Relaxed point defects in Ti4CN3 (Pm-3m)

Each is one defect in a periodic cell, named by the atoms that it adds and removes. Nearby atoms may have rearranged, and its site needn't be the most stable one. Unless it was free, the lattice is the bulk crystal's, which may come from another functional.

Co in place of one Ti atom (C9CoN27Ti35, net moment 2.5 μB), relaxed in LDA:
72
Lattice="0 -4.1922 -8.3845 -8.3845 0 4.1922 -4.1922 8.3845 0" pbc="T T T"
Ti -4.191 -2.102 -6.283
C -2.09 -2.102 -6.294
N -4.193 0.001 -6.291
Ti -2.102 -0.001 -6.294
C -6.283 2.102 -6.296
Ti -4.189 2.111 -6.306
Ti -6.266 4.193 -6.311
N -4.191 4.191 -6.256
N -8.383 -2.063 -4.194
Ti -6.304 -2.114 -4.196
N -4.193 -2.099 -4.191
Ti -2.09 -2.09 -4.194
N 0 -2.096 -4.192
Ti -8.373 0.05 -4.175
N -6.291 -0.004 -4.198
Ti -4.204 0.012 -4.181
N -2.093 0.001 -4.192
Ti -10.503 2.119 -4.193
N -8.389 2.108 -4.197
Ti -6.279 2.098 -4.198
N -4.186 2.099 -4.197
Ti -2.096 2.096 -4.192
N -10.448 4.194 -4.191
Ti -8.335 4.175 -4.181
N -6.277 4.197 -4.197
Ti -4.209 4.181 -4.143
Ti -8.385 -2.118 -2.119
C -6.294 -2.104 -2.101
Ti -4.192 -2.096 -2.096
N -8.39 -0.005 -2.108
Ti -6.291 -0.006 -2.106
N -4.188 -0.006 -2.094
Ti -2.078 -0.004 -2.081
C -10.488 2.101 -2.102
Ti -8.39 2.106 -2.098
C -6.288 2.096 -2.096
Ti -4.187 2.086 -2.094
C -2.088 2.091 -2.09
Ti -10.498 4.196 -2.111
N -8.389 4.198 -2.099
Ti -6.286 4.198 -2.086
N -4.187 4.197 -2.084
C -6.282 6.296 -2.091
Ti -4.192 6.311 -2.073
Ti -8.367 0.011 -0.05
N -6.3 -0.005 0.005
Ti -4.242 0.017 -0.011
N -2.129 -0.002 -0.001
Co 0 0 0
N -8.39 2.094 0.004
Ti -6.298 2.094 0.006
N -4.188 2.084 0.005
Ti -2.074 2.073 0
Ti -4.203 4.143 -0.017
N -10.484 4.191 -0.001
Ti -8.373 4.181 -0.012
N -6.286 4.197 0.006
N -2.096 4.192 0
Ti -10.487 6.283 0.001
N -8.384 6.291 -0.001
Ti -6.273 6.306 0.004
N -4.193 6.256 0.002
N -8.386 0.001 2.063
Ti -6.311 0 2.118
N -4.192 0 2.096
Ti -8.388 2.081 2.114
C -6.293 2.09 2.104
Ti -10.475 4.194 2.102
N -8.383 4.192 2.099
Ti -6.288 4.192 2.096
C -10.486 6.294 2.102
Ti -8.386 6.294 2.09

Co in place of one C atom (C8CoN27Ti36), relaxed in LDA:
72
Lattice="0 -4.1922 -8.3845 -8.3845 0 4.1922 -4.1922 8.3845 0" pbc="T T T"
Ti -4.188 -2.099 -6.306
C -2.112 -2.102 -6.29
N -4.196 -0.002 -6.289
Ti -2.114 0.004 -6.286
C -6.291 2.098 -6.286
Ti -4.206 2.086 -6.289
Ti -6.298 4.179 -6.285
N -4.21 4.175 -6.285
Ti -6.293 -2.091 -4.301
N -8.402 -2.099 -4.21
N -4.181 -2.096 -4.208
Ti -2.096 -2.096 -4.192
Ti -8.364 -0.03 -4.158
N -6.292 0.018 -4.21
Ti -4.222 -0.034 -4.171
N -2.096 0 -4.191
Ti -10.478 2.079 -4.196
N -8.383 2.097 -4.192
Ti -6.292 2.106 -4.205
N -4.192 2.096 -4.192
Ti -2.093 2.086 -4.179
Ti -12.542 4.213 -4.162
N -10.48 4.177 -4.204
Ti -8.419 4.227 -4.158
N -6.289 4.192 -4.194
Ti -4.162 4.227 -4.213
N -4.204 6.289 -4.177
Ti -8.493 -2.101 -2.101
Co -6.288 -2.096 -2.096
N -8.4 0.011 -2.096
N -4.174 0.017 -2.099
Ti -2.086 0.013 -2.099
Ti -6.284 0.108 -2.101
C -10.483 2.08 -2.091
Ti -8.384 2.096 -2.096
C -6.286 2.112 -2.102
Ti -4.178 2.106 -2.096
C -2.094 2.094 -2.098
Ti -10.485 4.084 -2.091
N -8.369 4.181 -2.096
Ti -6.271 4.188 -2.099
N -4.188 4.194 -2.095
Ti -8.276 6.293 -2.091
C -6.273 6.294 -2.094
Ti -4.196 6.291 -2.079
Ti -8.35 -0.035 -0.035
N -6.289 0.016 0.011
Ti -4.227 -0.021 -0.03
N -2.096 0 0
N -8.386 2.096 0
Ti -6.291 2.114 0.004
N -4.194 2.097 -0.004
Ti -2.106 2.096 -0.014
N -10.477 4.174 0.017
Ti -8.405 4.222 -0.034
N -6.287 4.196 -0.002
Ti -4.192 4.192 0
N -2.097 4.188 0.002
N -8.367 6.292 0.018
Ti -6.278 6.288 0.014
N -4.19 6.287 0.004
Ti -10.475 6.284 0.108
N -8.385 0.002 2.096
Ti -6.288 0 2.096
Ti -8.397 2.093 2.086
C -6.294 2.098 2.08
Ti -10.481 4.178 2.106
N -8.384 4.192 2.096
Ti -6.288 4.206 2.086
C -10.475 6.286 2.112
Ti -8.372 6.292 2.106
N -8.384 8.383 2.097

Co in place of one N atom (C9CoN26Ti36), relaxed in LDA:
72
Lattice="0 -4.1922 -8.3845 -8.3845 0 4.1922 -4.1922 8.3845 0" pbc="T T T"
Ti -4.205 -2.109 -6.28
C -2.097 -2.098 -6.289
N -4.192 0 -6.288
Ti -2.094 -0.005 -6.27
C -6.287 2.098 -6.288
Ti -4.18 2.109 -6.297
Ti -6.288 4.192 -6.288
N -4.206 4.191 -6.267
N -8.402 -2.079 -4.193
N -4.175 -2.073 -4.193
Ti -2.084 -2.083 -4.195
Ti -6.286 -1.965 -4.198
Ti -8.384 0 -4.192
N -6.286 0.028 -4.195
Ti -4.176 0.006 -4.195
N -2.096 -0.001 -4.19
Ti -10.483 1.965 -4.187
N -8.367 2.079 -4.192
Ti -6.276 2.092 -4.193
N -4.188 2.098 -4.189
Ti -2.092 2.077 -4.188
Co -10.481 4.192 -4.192
Ti -8.276 4.198 -4.192
N -6.267 4.195 -4.189
Ti -4.201 4.197 -4.182
Ti -8.372 -2.111 -2.111
C -6.287 -2.087 -2.09
Ti -4.205 -2.103 -2.11
N -8.385 0 -2.096
Ti -6.294 0.008 -2.084
N -4.195 0.003 -2.1
Ti -2.103 -0.002 -2.109
C -10.482 2.085 -2.085
Ti -8.395 2.109 -2.111
C -6.286 2.098 -2.098
Ti -4.192 2.096 -2.096
C -2.099 2.094 -2.094
N -8.366 4.193 -2.073
Ti -6.281 4.195 -2.083
N -4.19 4.189 -2.092
C -6.288 6.288 -2.096
Ti -4.179 6.296 -2.082
Ti -10.474 4.191 -1.963
N -8.383 -2.095 0
Ti -8.404 -0.004 -0.007
N -6.292 0.004 -0.027
Ti -4.183 -0.005 -0.01
N -2.118 -0.003 -0.003
Ti -0.109 -0.005 -0.001
N -8.384 2.096 0
Ti -6.293 2.115 -0.004
N -4.196 2.094 -0.003
Ti -2.108 2.101 0.001
N -10.476 4.188 0.027
Ti -8.365 4.197 0.007
N -6.288 4.193 -0.002
Ti -4.209 4.186 0.002
N -2.099 4.164 0.003
Ti -10.481 6.288 0
N -8.386 6.287 0
Ti -6.3 6.275 0.002
N -4.21 6.265 0
Ti -6.295 0.001 1.963
N -8.403 0 2.073
N -4.178 0.001 2.075
Ti -8.374 2.083 2.111
C -6.287 2.107 2.085
Ti -10.474 4.185 2.084
N -8.384 4.192 2.096
Ti -6.291 4.197 2.077
C -10.482 6.279 2.09
Ti -8.397 6.303 2.111
